Relaxed structures from a DFT study of the reaction Si-N + H2O → Si-OH + H-N of one molecule with one Si-N bond in hydrogenated amorphous silicon carbonitride (SiCN:H) with 39% H (modelled as Si36N22C28H54)

They can include metastable forms, forms that only their symmetry keeps from distorting, and reference structures, such as a clean host or a free molecule. Many lattices were held, and may come from another functional. Learned potentials proposed many of the starting structures, and made any amorphous part.

A cell of the film with the gas or its products, at a minimum along the reaction's path (28 C, 56 H, 22 N, 1 O and 36 Si atoms), relaxed in r2SCAN+rVV10:
143
Lattice="11.5693 0.2679 -0.4327 0.2692 11.4984 0.0281 -0.4302 0.0328 11.6362" pbc="T T T"
H 5.521 7.951 -0.157
C 7.869 11.152 0.105
Si 8.808 1.073 0.306
H 8.259 3.486 0.283
N 4.948 3.066 0.388
C 5.371 6.993 0.353
H 0.393 3.54 0.561
H 0.468 5.445 0.572
H 11.394 8.542 0.701
H 3.54 9.835 0.7
C 0.176 2.496 0.772
Si 3.404 3.756 0.943
C 8.002 2.677 0.987
H 11.01 2.791 1.141
Si 3.66 6.872 1.079
H 6.142 6.889 1.127
C 0.711 8.92 1.119
H 4.786 10.894 1.053
C 5.05 0.332 1.221
Si 1.756 1.585 1.184
Si 0.335 10.754 1.189
C 10.156 0.379 1.551
Si 6.262 3.161 1.555
Si 6.984 11.108 1.808
N 1.775 11.493 1.838
H 10.701 1.272 1.888
H 8.568 2.928 1.903
H 6.411 4.59 1.94
C 3.346 5.277 1.963
C 2.896 2.477 2.266
H 3.947 9.043 2.327
H 11.544 6.903 2.38
H 5.93 9.041 2.427
C 3.434 8.09 2.501
Si 4.301 1.308 2.598
H 4.261 5.127 2.563
Si 1.614 8.497 2.707
N 6.374 9.834 2.896
N 7.77 0.425 2.967
N 5.705 2.277 2.97
H 9.144 7.719 2.965
O 8.241 7.451 3.179
Si 9.676 11.334 3.226
H 7.752 8.295 3.251
H 9.647 9.848 3.292
Si 2.091 5.532 3.427
C 0.872 6.937 3.365
Si 2.104 11.381 3.519
H 5.589 6.801 3.655
N 1.434 9.827 3.816
C 3.642 0.129 3.906
Si 2.073 2.706 3.903
N 1.122 4.154 3.902
Si 6.86 1.5 3.993
N 1.026 1.31 4.135
Si 4.267 7.366 4.052
H 7.345 3.676 4.232
Si 5.357 10.422 4.253
H 0.573 7.058 4.415
N 7.71 2.821 4.654
H 10.748 5.768 4.677
N 3.3 5.967 4.656
H 1.15 9.548 4.743
N 10.256 0.282 4.763
Si 11.361 1.633 4.898
N 10.484 3.133 4.91
H 5.422 4.471 4.954
C 5.906 0.42 5.156
Si -0.038 4.263 5.24
C 4.729 8.851 5.169
H 9.495 8.675 5.295
C 3.215 2.819 5.438
Si 4.149 1.106 5.46
Si 4.045 4.582 5.497
H 8.562 5.647 5.534
Si 8.942 3.188 5.788
H 3.856 9.159 5.763
H 5.499 8.503 5.877
H 8.322 9.842 5.901
H 6.512 0.256 6.055
C 9.302 9.391 6.099
H 1.513 10.187 6.229
Si 10.639 10.682 6.231
H 0.776 8.564 6.32
C 8.658 4.936 6.364
N 0.927 4.257 6.682
N 0.726 1.495 6.797
H 1.478 5.106 6.814
C 0.776 9.57 6.765
Si 1.894 2.825 6.871
H 7.723 4.967 6.938
N 3.809 0.336 6.955
H 9.464 5.281 7.022
H 9.23 8.824 7.033
H 4.512 10.911 7.021
N 8.516 2.157 7.179
N 4.06 4.987 7.176
H 7.565 2.518 7.34
H 4.182 5.96 7.438
C 10.621 11.558 7.918
H 5.489 2.947 7.972
H 7.19 11.045 7.958
H 2.875 8.697 8.31
Si 0.32 0.893 8.352
Si 8.8 0.981 8.42
Si 4.31 3.776 8.383
Si 1.656 9.556 8.41
Si 3.286 0.831 8.501
C 2.805 2.666 8.484
H 0.754 6.133 8.714
N 7.746 11.387 8.738
H 11.261 5.066 8.764
C 2.041 11.317 8.895
H 10.868 6.748 9.209
H 9.267 8.668 9.182
H 5.567 1.165 9.322
Si 10.897 10.408 9.441
N 0.177 2.223 9.529
C 0.111 5.757 9.517
H 4.641 4.449 9.655
N 0.61 8.94 9.682
C 4.66 0.755 9.774
H 6.648 9.334 9.863
C 9.397 9.417 9.978
H 5.159 11.196 10.003
Si 1.775 2.747 10.055
H 8.507 2.719 10.087
Si 7.77 10.287 10.117
C 8.985 1.731 10.178
Si 10.787 1.89 10.442
H 3.568 9.514 10.65
Si 1.896 11.32 10.724
H 9.656 8.852 10.879
N 1.996 4.125 11.12
Si 1.047 5.585 11.104
C 0.034 11.344 11.092
H 6.341 0.235 11.24
Si 1.357 8.573 11.242
C 2.302 1.43 11.259
H 5.1 6.231 11.251
C 2.744 9.782 11.322
Si 4.139 1.452 11.434
N 2.001 6.986 11.448

A cell of the film with the gas or its products, at a minimum along the reaction's path (28 C, 56 H, 22 N, 1 O and 36 Si atoms), relaxed in r2SCAN+rVV10:
143
Lattice="11.5693 0.2679 -0.4327 0.2692 11.4984 0.0281 -0.4302 0.0328 11.6362" pbc="T T T"
H 5.508 7.932 -0.173
C 7.878 11.138 0.11
Si 8.819 1.057 0.314
H 8.265 3.47 0.287
C 5.365 6.976 0.343
N 4.958 3.054 0.396
H 0.402 3.523 0.568
H 0.473 5.423 0.577
H 11.394 8.527 0.716
H 3.549 9.816 0.708
C 0.186 2.479 0.778
Si 3.409 3.74 0.95
C 8.011 2.664 0.994
H 11.02 2.772 1.147
Si 3.658 6.855 1.084
H 6.148 6.879 1.104
C 0.714 8.901 1.127
H 4.796 10.88 1.056
C 5.06 0.318 1.226
Si 1.764 1.566 1.19
Si 0.343 10.735 1.197
C 10.165 0.363 1.559
Si 6.27 3.141 1.563
Si 6.994 11.093 1.812
N 1.785 11.476 1.844
H 10.709 1.256 1.899
H 8.578 2.917 1.908
H 6.421 4.573 1.952
C 3.348 5.26 1.969
C 2.904 2.46 2.273
H 3.947 9.028 2.335
H 11.516 6.915 2.443
H 5.933 9.032 2.424
C 3.437 8.073 2.507
Si 4.308 1.291 2.604
H 4.261 5.108 2.572
Si 1.611 8.478 2.718
N 6.382 9.818 2.898
N 7.779 0.411 2.97
N 5.712 2.263 2.979
O 8.324 7.465 3.248
Si 9.683 11.305 3.231
H 7.633 6.791 3.316
H 7.832 8.309 3.276
H 9.646 9.825 3.296
Si 2.087 5.515 3.431
C 0.875 6.923 3.387
Si 2.111 11.364 3.526
H 5.582 6.777 3.658
N 1.443 9.811 3.824
C 3.649 0.11 3.912
Si 2.08 2.688 3.909
N 1.128 4.134 3.909
Si 6.869 1.478 3.996
N 1.034 1.292 4.142
Si 4.258 7.351 4.06
H 7.291 3.653 4.295
Si 5.366 10.404 4.256
H 0.612 7.055 4.447
N 7.714 2.801 4.663
H 10.754 5.75 4.682
N 3.306 5.948 4.659
H 1.105 9.546 4.737
N 10.265 0.26 4.769
Si 11.368 1.612 4.905
N 10.49 3.113 4.918
H 5.426 4.459 4.954
C 5.914 0.399 5.16
Si -0.033 4.246 5.246
C 4.743 8.829 5.172
H 9.501 8.681 5.251
C 3.224 2.801 5.443
Si 4.158 1.087 5.466
Si 4.048 4.564 5.501
H 8.608 5.639 5.543
Si 8.951 3.169 5.794
H 3.874 9.138 5.772
H 5.516 8.48 5.875
H 8.335 9.795 5.97
H 6.523 0.235 6.057
C 9.331 9.353 6.1
H 1.533 10.157 6.231
Si 10.652 10.658 6.236
H 0.787 8.542 6.332
C 8.658 4.918 6.367
N 0.933 4.236 6.688
N 0.736 1.475 6.803
H 1.479 5.089 6.826
C 0.792 9.55 6.771
Si 1.901 2.807 6.877
H 7.703 4.955 6.906
N 3.823 0.32 6.963
H 9.314 8.741 7.009
H 4.54 10.902 7.035
H 9.442 5.254 7.056
N 8.527 2.141 7.186
N 4.072 4.97 7.179
H 7.568 2.487 7.336
H 4.178 5.944 7.443
C 10.631 11.538 7.924
H 5.497 2.93 7.976
H 7.212 11.021 7.959
H 2.887 8.68 8.321
Si 0.33 0.873 8.358
Si 8.811 0.964 8.427
Si 4.319 3.759 8.388
Si 1.666 9.538 8.418
Si 3.295 0.814 8.508
C 2.813 2.65 8.49
H 0.762 6.117 8.72
N 7.754 11.374 8.744
H 11.272 5.044 8.764
C 2.052 11.299 8.902
H 10.872 6.724 9.213
H 9.273 8.656 9.182
H 5.577 1.148 9.327
Si 10.905 10.39 9.448
N 0.187 2.203 9.536
C 0.118 5.737 9.52
H 4.651 4.433 9.659
N 0.619 8.923 9.688
C 4.67 0.741 9.781
H 6.656 9.32 9.869
C 9.404 9.4 9.983
H 5.167 11.182 10.012
Si 1.783 2.729 10.061
H 8.519 2.703 10.092
Si 7.779 10.272 10.123
C 8.995 1.714 10.184
Si 10.797 1.871 10.449
H 3.572 9.493 10.656
Si 1.905 11.302 10.731
H 9.66 8.83 10.882
N 2.004 4.108 11.126
Si 1.05 5.565 11.11
C 0.044 11.326 11.099
H 6.352 0.225 11.244
H 5.087 6.21 11.244
C 2.312 1.413 11.265
Si 1.36 8.556 11.251
C 2.751 9.763 11.33
Si 4.149 1.438 11.44
N 2.002 6.967 11.455

A cell of the film with the gas or its products, at a minimum along the reaction's path (28 C, 56 H, 22 N, 1 O and 36 Si atoms), relaxed in r2SCAN+rVV10:
143
Lattice="11.5693 0.2679 -0.4327 0.2692 11.4984 0.0281 -0.4302 0.0328 11.6362" pbc="T T T"
Si 4.624 1.241 -0.153
H 5.522 7.88 -0.179
C 7.889 11.486 -0.024
Si 8.916 1.204 0.337
C 5.36 6.929 0.338
N 5.041 2.893 0.451
H 8.357 3.61 0.508
H 0.505 5.328 0.564
H 8.137 9.127 0.598
H 0.523 3.509 0.663
H 11.362 8.519 0.732
H 3.498 9.739 0.698
C 0.284 2.464 0.837
Si 3.508 3.652 0.983
C 8.125 2.741 1.144
Si 3.668 6.818 1.101
H 6.147 6.827 1.094
C 0.691 8.881 1.136
H 4.749 10.671 1.114
Si 1.834 1.507 1.22
H 11.109 2.749 1.198
Si 0.358 10.726 1.207
C 5.349 11.568 1.284
O 7.617 9.249 1.4
C 10.209 0.38 1.579
Si 7.125 10.856 1.633
Si 6.327 3.038 1.652
N 1.818 11.418 1.867
H 10.789 1.229 1.966
C 3.41 5.202 1.978
H 8.646 2.948 2.095
H 6.331 4.463 2.087
C 2.997 2.365 2.304
H 11.56 6.831 2.375
H 3.959 8.985 2.357
C 3.439 8.037 2.541
Si 4.37 1.122 2.619
H 4.32 5.108 2.596
Si 1.607 8.441 2.716
H 5.899 8.853 2.782
N 5.788 2.056 3.003
N 8.065 11.629 3.01
Si 9.748 11.229 3.223
C 0.898 6.855 3.346
N 6.235 9.687 3.263
H 9.893 9.75 3.301
Si 2.123 5.451 3.408
Si 2.096 11.311 3.556
H 7.134 9.405 3.662
H 5.576 6.855 3.844
N 1.418 9.759 3.842
Si 2.122 2.624 3.91
N 1.168 4.071 3.869
Si 6.918 1.22 4.002
C 3.887 11.554 4.002
N 1.043 1.251 4.154
Si 4.192 7.333 4.154
H 0.609 6.97 4.4
Si 5.181 10.334 4.523
H 7.061 3.275 4.637
H 10.813 5.731 4.63
N 7.769 2.534 4.698
N 3.284 5.888 4.682
H 1.058 9.491 4.745
N 10.249 0.268 4.792
N 10.511 3.114 4.84
Si 11.373 1.608 4.907
H 5.418 4.401 4.894
H 8.434 5.52 5.048
Si 0.009 4.217 5.198
C 5.879 0.306 5.258
H 9.413 8.753 5.313
C 4.473 8.777 5.382
Si 4.146 1.079 5.503
C 3.232 2.773 5.461
Si 4.062 4.516 5.502
Si 8.982 3.18 5.723
H 3.534 9.026 5.893
C 8.516 4.97 5.991
H 8.265 9.892 6.042
H 6.441 0.224 6.191
H 5.171 8.409 6.151
C 9.25 9.425 6.162
H 1.461 10.131 6.245
Si 10.613 10.697 6.276
H 0.685 8.528 6.354
H 7.537 5.012 6.485
H 9.238 5.499 6.625
N 0.957 4.229 6.656
N 0.726 1.49 6.813
H 1.496 5.088 6.779
C 0.719 9.535 6.796
Si 1.913 2.797 6.892
N 3.755 0.28 6.967
H 4.385 10.825 7.018
H 9.225 8.812 7.07
N 4.153 4.909 7.178
N 8.872 2.529 7.362
H 4.23 5.88 7.462
H 7.317 11.262 7.835
H 5.536 2.821 7.903
H 8.627 3.349 7.922
C 10.618 11.598 7.947
H 2.796 8.616 8.347
Si 0.341 0.887 8.371
Si 4.396 3.668 8.365
Si 1.6 9.508 8.438
Si 3.281 0.764 8.525
Si 8.886 1.175 8.453
C 2.851 2.615 8.496
H 0.879 6.043 8.733
N 7.774 11.644 8.657
C 2.027 11.264 8.906
H -0.214 4.718 9.169
H 10.978 6.672 9.194
H 5.541 1.111 9.313
H 9.154 8.739 9.309
C 0.21 5.666 9.514
Si 10.865 10.438 9.468
N 0.271 2.207 9.566
H 4.771 4.314 9.641
N 0.535 8.912 9.707
C 4.66 0.661 9.778
H 6.615 9.607 9.78
C 9.303 9.565 10.021
Si 7.73 10.571 10.04
H 5.194 11.104 9.965
Si 1.872 2.69 10.089
C 9.093 1.89 10.219
H 8.696 2.917 10.173
Si 10.885 1.912 10.486
H 3.54 9.426 10.652
Si 1.903 11.265 10.735
H 9.521 9.087 10.985
Si 1.109 5.493 11.124
C 0.051 11.339 11.119
H 6.472 0.747 11.179
N 2.105 4.059 11.159
H 5.052 6.151 11.244
C 2.359 1.345 11.289
Si 1.314 8.514 11.252
C 2.713 9.705 11.315
N 1.987 6.935 11.489

A cell of the film after the reaction (28 C, 56 H, 22 N, 1 O and 36 Si atoms), relaxed in r2SCAN+rVV10:
143
Lattice="11.5693 0.2679 -0.4327 0.2692 11.4984 0.0281 -0.4302 0.0328 11.6362" pbc="T T T"
H 5.579 7.848 -0.137
C 7.942 11.524 -0.115
Si 8.949 1.247 0.287
C 5.371 6.889 0.345
N 5.039 2.926 0.434
H 8.324 3.628 0.456
H 0.525 3.512 0.648
H 0.519 5.336 0.576
H 11.378 8.525 0.716
H 3.513 9.75 0.711
C 0.287 2.467 0.819
Si 3.502 3.662 0.98
C 8.118 2.759 1.102
H 6.153 6.729 1.097
Si 3.683 6.817 1.115
C 0.704 8.891 1.127
H 4.818 10.693 1.055
Si 1.837 1.511 1.21
H 11.111 2.752 1.179
Si 0.364 10.733 1.202
C 5.359 11.618 1.263
O 7.237 9.378 1.387
Si 7.143 11.017 1.462
C 10.202 0.402 1.566
Si 6.323 3.058 1.634
N 1.827 11.424 1.859
H 10.789 1.238 1.971
H 8.651 2.983 2.043
C 3.402 5.201 1.985
H 6.349 4.477 2.083
H 6.841 8.978 2.188
C 2.998 2.362 2.299
H 11.562 6.852 2.334
H 4.047 8.957 2.393
Si 4.374 1.123 2.618
H 4.306 5.099 2.612
C 3.461 8.039 2.552
Si 1.625 8.448 2.702
N 5.779 2.079 2.984
N 8.003 11.612 2.97
Si 9.719 11.238 3.196
C 0.895 6.864 3.321
H 9.84 9.756 3.265
Si 2.104 5.449 3.399
Si 2.134 11.298 3.547
N 1.42 9.762 3.829
Si 2.119 2.625 3.9
N 1.152 4.063 3.85
H 7.417 9.781 3.889
Si 6.894 1.242 3.991
H 5.527 6.834 3.981
N 6.505 9.341 3.964
C 3.95 11.512 3.992
N 1.069 1.233 4.153
Si 4.137 7.347 4.197
H 6.572 8.374 4.266
H 7.171 3.345 4.426
H 0.591 6.979 4.371
N 7.799 2.556 4.609
H 10.809 5.724 4.622
N 3.236 5.887 4.692
H 1.058 9.495 4.731
Si 5.247 10.292 4.683
N 10.239 0.259 4.77
N 10.523 3.102 4.829
Si 11.381 1.594 4.891
H 5.394 4.415 4.861
H 8.452 5.516 5.037
Si 0.009 4.212 5.189
C 5.884 0.383 5.311
H 9.434 8.749 5.295
C 3.225 2.781 5.446
Si 4.144 1.094 5.489
Si 4.045 4.524 5.487
C 4.31 8.794 5.453
Si 8.984 3.165 5.689
H 3.306 9.055 5.807
C 8.519 4.953 5.975
H 8.288 9.803 6.139
H 6.449 0.381 6.246
C 9.3 9.385 6.177
H 1.477 10.155 6.238
H 4.87 8.405 6.319
H 0.717 8.543 6.338
Si 10.627 10.691 6.266
H 7.53 4.994 6.451
N 0.955 4.227 6.647
H 9.231 5.471 6.627
N 0.723 1.487 6.803
H 1.491 5.087 6.773
C 0.743 9.547 6.786
N 3.668 0.29 6.928
Si 1.913 2.794 6.879
H 4.016 10.775 6.904
H 9.366 8.739 7.061
N 4.159 4.916 7.162
N 8.811 2.477 7.306
H 4.213 5.887 7.448
H 8.32 3.229 7.798
H 7.373 11.205 7.803
H 5.537 2.827 7.875
C 10.636 11.595 7.936
Si 4.399 3.676 8.347
H 2.82 8.625 8.336
Si 0.355 0.885 8.361
Si 8.892 1.153 8.427
Si 1.621 9.513 8.432
Si 3.288 0.773 8.511
C 2.857 2.623 8.483
N 7.796 11.601 8.637
H 0.867 6.051 8.738
H 11.336 5.005 8.756
C 2.044 11.267 8.905
H 10.977 6.695 9.211
H 5.556 1.126 9.288
H 9.202 8.708 9.287
N 0.284 2.211 9.546
C 0.203 5.682 9.526
Si 10.881 10.43 9.462
H 4.789 4.313 9.623
N 0.564 8.916 9.702
C 4.675 0.684 9.762
H 6.619 9.58 9.783
C 9.335 9.534 10.002
Si 7.759 10.513 10.012
H 5.21 11.128 9.959
Si 1.878 2.703 10.075
H 8.744 2.949 10.115
C 9.112 1.912 10.176
Si 10.9 1.916 10.46
H 3.565 9.436 10.667
Si 1.917 11.269 10.733
H 6.542 0.778 11.049
H 9.505 9.062 10.977
Si 1.114 5.506 11.129
C 0.059 11.343 11.111
N 2.104 4.068 11.153
H 5.028 6.127 11.23
C 2.363 1.358 11.276
Si 1.337 8.523 11.252
C 2.735 9.716 11.324
Si 4.193 1.314 11.461
N 2.001 6.942 11.497

A cell of the film with the gas or its products, at a minimum along the reaction's path (28 C, 56 H, 22 N, 1 O and 36 Si atoms), relaxed in r2SCAN+rVV10:
143
Lattice="11.5693 0.2679 -0.4327 0.2692 11.4984 0.0281 -0.4302 0.0328 11.6362" pbc="T T T"
C 7.889 11.051 0.108
Si 8.835 0.964 0.309
C 5.394 6.882 0.33
N 4.98 2.974 0.397
H 8.343 3.392 0.35
H 0.4 3.448 0.568
H 0.56 5.336 0.69
H 11.438 8.441 0.731
H 3.582 9.723 0.702
C 0.204 2.4 0.779
C 8.032 2.559 1.001
Si 3.435 3.665 0.952
H 11.024 2.671 1.135
Si 3.695 6.778 1.08
H 6.168 6.801 1.1
C 0.752 8.824 1.13
H 4.799 10.809 1.082
C 5.069 0.242 1.243
Si 1.786 1.496 1.192
Si 0.37 10.653 1.196
C 10.188 0.273 1.552
Si 6.298 3.064 1.558
Si 6.997 11.005 1.813
N 1.803 11.408 1.846
H 10.728 1.168 1.889
H 8.571 2.74 1.948
H 6.463 4.495 1.938
C 3.38 5.185 1.969
O 9.892 5.182 2.047
H 10.762 4.755 2.12
C 2.92 2.394 2.276
H 4.089 8.899 2.311
H 11.561 6.877 2.499
C 3.49 8 2.498
Si 4.329 1.231 2.611
H 9.304 4.624 2.575
H 4.298 5.036 2.565
Si 1.676 8.419 2.716
N 6.293 9.759 2.853
N 7.809 0.338 2.964
N 5.737 2.196 2.982
H 6.877 8.963 3.111
Si 9.706 11.238 3.228
H 9.662 9.752 3.309
Si 2.137 5.459 3.439
C 0.939 6.876 3.411
Si 2.132 11.303 3.526
H 5.654 6.72 3.675
N 1.477 9.749 3.824
Si 2.1 2.628 3.913
N 1.146 4.083 3.918
C 3.935 11.553 3.944
Si 6.896 1.401 3.991
Si 4.32 7.286 4.047
N 1.052 1.235 4.14
Si 5.358 10.345 4.249
H 7.203 3.562 4.419
H 0.715 7.015 4.479
N 7.76 2.733 4.631
N 3.362 5.877 4.66
H 1.203 9.459 4.75
H 10.813 5.715 4.755
N 10.552 11.703 4.798
Si 11.392 1.555 4.908
N 10.522 3.067 4.927
H 5.467 4.372 4.982
C 5.93 0.346 5.167
C 4.764 8.766 5.18
Si 0.009 4.199 5.286
H 9.575 8.6 5.266
C 3.245 2.739 5.447
Si 4.182 1.028 5.472
Si 4.083 4.496 5.512
H 8.571 5.554 5.477
Si 8.972 3.108 5.789
H 3.883 9.062 5.77
H 5.528 8.43 5.899
H 8.368 9.721 5.917
H 6.533 0.185 6.069
C 9.359 9.286 6.091
H 1.554 10.113 6.239
Si 10.678 10.599 6.234
C 8.636 4.863 6.326
H 0.818 8.49 6.315
N 0.976 4.172 6.72
N 0.759 1.411 6.806
C 0.816 9.492 6.768
Si 1.935 2.734 6.888
H 7.674 4.895 6.854
H 1.526 5.02 6.868
N 3.837 0.251 6.963
H 9.403 5.243 7.01
H 9.316 8.695 7.013
H 4.531 10.822 7.019
N 8.569 2.107 7.207
N 4.103 4.896 7.191
H 7.63 2.489 7.395
H 4.207 5.87 7.459
C 10.652 11.469 7.922
H 5.525 2.852 7.979
H 7.203 10.986 7.962
H 2.908 8.605 8.312
Si 0.355 0.801 8.36
Si 8.835 0.899 8.427
Si 4.349 3.682 8.398
Si 1.689 9.465 8.417
Si 3.321 0.737 8.514
C 2.844 2.572 8.499
N 7.778 11.307 8.737
H 0.605 5.993 8.78
H 11.15 4.939 8.935
C 2.075 11.224 8.904
H 9.297 8.579 9.184
H 5.601 1.068 9.34
H 10.792 6.629 9.377
Si 10.928 10.314 9.446
N 0.213 2.126 9.54
C 0.025 5.636 9.636
H 4.684 4.351 9.67
N 0.64 8.844 9.684
C 4.693 0.658 9.79
H 6.676 9.246 9.842
C 9.424 9.33 9.98
H 5.189 11.098 10.02
H 8.543 2.625 10.107
Si 1.808 2.654 10.067
Si 7.794 10.197 10.113
C 9.019 1.635 10.188
Si 10.82 1.791 10.45
H 3.598 9.417 10.648
Si 1.931 11.224 10.734
H 9.679 8.765 10.883
N 2.024 4.03 11.132
C 0.069 11.246 11.099
Si 1.064 5.484 11.161
H 5.117 6.107 11.241
Si 1.389 8.475 11.246
C 2.334 1.336 11.27
C 2.779 9.684 11.325
H 6.635 11.642 11.276
Si 4.17 1.357 11.45
H 5.106 7.869 11.447
N 2.028 6.888 11.452

A cell of the film with the gas or its products, at a minimum along the reaction's path (28 C, 56 H, 22 N, 1 O and 36 Si atoms), relaxed in r2SCAN+rVV10:
143
Lattice="11.5693 0.2679 -0.4327 0.2692 11.4984 0.0281 -0.4302 0.0328 11.6362" pbc="T T T"
C 7.871 11.036 0.118
H 8.252 3.372 0.174
C 5.459 6.967 0.174
Si 8.809 0.96 0.271
N 4.966 2.999 0.322
H 0.478 5.417 0.446
H 0.333 3.496 0.466
C 0.148 2.447 0.691
H 11.515 8.509 0.699
H 3.578 9.791 0.657
C 8.008 2.587 0.91
Si 3.435 3.711 0.867
H 6.247 6.893 0.932
Si 3.783 6.841 0.967
C 0.806 8.911 1.046
Si 1.745 1.573 1.131
H 10.983 2.72 1.063
Si 0.365 10.708 1.137
H 4.791 10.85 1.051
C 5.042 0.296 1.202
C 10.16 0.276 1.513
Si 6.278 3.104 1.489
H 8.585 2.876 1.806
H 6.464 4.537 1.831
C 3.507 5.243 1.846
Si 6.976 11.078 1.803
N 1.771 11.492 1.798
H 10.685 1.179 1.864
C 2.866 2.481 2.223
H 0.471 6.531 2.175
H 4.235 8.947 2.189
H 4.436 5.068 2.417
C 3.601 8.075 2.388
Si 4.276 1.303 2.553
Si 1.783 8.503 2.593
N 6.289 9.841 2.841
N 5.69 2.262 2.915
N 7.803 0.441 2.952
C 1.058 6.88 3.033
H 6.896 9.071 3.126
H 9.491 9.73 3.189
Si 9.669 11.21 3.186
Si 2.324 5.563 3.304
Si 2.094 11.38 3.477
H 5.799 6.874 3.585
N 1.517 9.78 3.752
C 3.624 0.131 3.862
Si 2.061 2.731 3.892
H 0.342 6.948 3.851
Si 6.825 1.478 3.955
H 9.703 2.763 3.968
N 1.339 4.295 3.969
Si 4.44 7.377 3.956
N 0.984 1.327 4.087
Si 5.321 10.425 4.211
H 10.049 4.778 4.49
N 3.517 5.962 4.542
O 10.523 5.617 4.61
N 7.552 2.839 4.699
H 6.878 3.604 4.661
H 1.2 9.469 4.657
N 10.618 11.525 4.707
Si 11.333 1.484 4.874
N 10.16 2.759 4.886
H 5.483 4.379 5.046
C 5.876 0.404 5.122
C 4.765 8.842 5.125
H 9.618 8.475 5.23
Si 0.531 5.041 5.341
Si 4.136 1.08 5.427
C 3.213 2.788 5.406
Si 4.082 4.571 5.485
H 1.058 6.384 5.639
H 3.843 9.074 5.677
Si 8.742 2.953 5.923
H 5.515 8.529 5.867
H 8.408 9.584 5.909
H 6.496 0.236 6.009
H 8.586 5.462 6.055
C 9.408 9.159 6.06
H 1.573 10.092 6.179
Si 10.704 10.493 6.18
H 0.897 8.444 6.285
N 0.88 4.085 6.697
C 8.608 4.616 6.746
C 0.865 9.452 6.725
N 0.688 1.368 6.753
Si 1.88 2.704 6.805
N 3.774 0.279 6.901
H 4.411 10.826 6.929
H 9.388 8.562 6.978
N 8.3 1.795 7.156
N 4.07 4.988 7.153
H 7.312 2.043 7.304
H 7.679 4.616 7.331
H 0.186 4.11 7.441
H 3.741 5.905 7.434
H 9.429 4.788 7.452
H 5.43 2.929 7.814
C 10.625 11.401 7.876
H 7.174 10.759 8.013
Si 0.309 0.773 8.314
Si 4.27 3.734 8.318
H 2.961 8.648 8.316
Si 8.757 0.725 8.42
C 2.788 2.586 8.428
Si 1.718 9.477 8.375
Si 3.293 0.767 8.461
H 0.835 5.866 8.569
N 7.744 11.107 8.78
H 11.165 5.061 8.851
C 2.058 11.247 8.861
H 11.055 6.826 9.043
H 9.317 8.536 9.213
H 5.574 1.141 9.281
C 0.177 5.713 9.43
Si 10.936 10.293 9.418
N 0.159 2.15 9.458
H 4.636 4.322 9.621
N 0.666 8.857 9.637
C 4.679 0.698 9.727
H 5.208 11.142 9.934
H 8.438 2.528 9.996
Si 1.768 2.679 9.996
H 6.725 9.069 10.004
C 9.472 9.271 10.02
C 8.969 1.572 10.126
Si 7.809 10.072 10.197
Si 10.77 1.807 10.374
H 3.639 9.521 10.608
Si 1.915 11.267 10.688
H 9.789 8.692 10.891
Si 1.101 5.551 11.023
C 0.053 11.281 11.036
N 2.008 4.068 11.052
H 5.175 6.193 11.082
C 2.304 1.385 11.215
Si 1.429 8.524 11.186
H 6.618 11.58 11.23
H 5.154 7.953 11.289
C 2.799 9.748 11.273
Si 4.147 1.389 11.389
N 2.068 6.934 11.389
